Relaxed point defects in VSbO5 (P41212)

Each is one defect in a periodic cell, named by the atoms that it adds and removes. Nearby atoms may have rearranged, and its site needn't be the most stable one. Unless it was free, the lattice is the bulk crystal's, which may come from another functional.

One O vacancy (O59Sb12V12), relaxed in r2SCAN:
83
Lattice="0 9.2791 5.0469 -9.2791 0 5.0469 -9.2791 -18.5582 10.0938" pbc="T T T"
Sb -0.813 0.79 1.165
O -2.071 -0.61 1.864
V -1.919 -2.177 2.542
O -1.511 2.087 2.499
V -2.581 2.573 3.762
O -2.934 -2.322 3.913
O -2.411 4.236 4.159
O -6.984 0.465 4.579
Sb -3.704 -3.769 5.041
Sb -3.742 5.5 5.046
O -2.339 1.58 5.129
V -7.21 2.057 5.106
O -7.769 -2.251 5.236
O -5.005 -2.495 5.854
O -4.224 -5.271 6.14
O -4.282 4.009 6.131
V -6.623 -2.678 6.402
O -2.335 5.953 6.398
O -6.268 -7.064 6.495
O -6.283 2.25 6.532
O -6.85 -4.348 6.751
O -6.91 4.976 6.808
O -8.697 -8.915 7.436
O -8.626 0.268 7.366
Sb -5.507 -5.581 7.56
Sb -5.54 3.731 7.582
O -6.86 -10.932 7.738
O -6.815 -1.706 7.802
O -9.543 -2.34 8.004
O -4.22 2.45 8.366
O -4.998 5.218 8.676
Sb -8.337 -10.211 8.836
V -11.872 -6.673 8.844
Sb -8.321 -0.96 8.836
O -6.831 -6.138 8.947
O -6.843 3.154 8.981
O -11.645 -5.023 9.264
O -7.072 -8.891 9.643
O -7.077 0.391 9.633
O -9.833 -0.435 9.911
O -9.814 -9.761 9.997
V -7.271 -7.266 10.143
O -7.735 -11.548 10.194
O -11.649 -7.742 10.157
O -7.781 -2.266 10.229
V -7.26 2.006 10.164
O -8.945 -7.084 10.466
O -8.929 2.201 10.52
Sb -10.198 -8.402 11.32
Sb -10.168 0.851 11.326
V -6.639 -2.67 11.426
O -11.692 -12.471 11.493
O -11.64 -3.209 11.451
O -6.861 -4.327 11.793
O -11.431 -0.467 12.144
O -11.492 -9.684 12.181
O -10.82 -6.954 12.547
Sb -14.797 -14.851 12.609
O -8.803 -8.806 12.576
O -10.779 2.211 12.641
V -11.341 -11.311 12.701
V -11.232 -2.086 12.666
O -9.569 -2.278 13.043
O -9.723 -11.477 13.198
O -13.498 -16.157 13.401
O -13.486 -6.856 13.423
O -14.264 -13.338 13.688
O -14.246 -4.093 13.71
V -11.848 -6.686 13.873
O -16.095 -15.343 14.011
O -12.213 -2.329 14.045
O -12.321 -11.527 14.094
O -11.629 -5.059 14.373
O -11.536 -7.872 15.078
Sb -12.982 -3.786 15.143
O -18.17 -16.357 15.535
O -14.304 -2.502 15.933
O -14.318 -11.8 16.041
O -13.514 -5.286 16.236
V -15.964 -11.919 16.53
O -15.593 -7.037 16.589
O -16.323 -10.9 17.863
Sb -17.719 -10.098 19.057
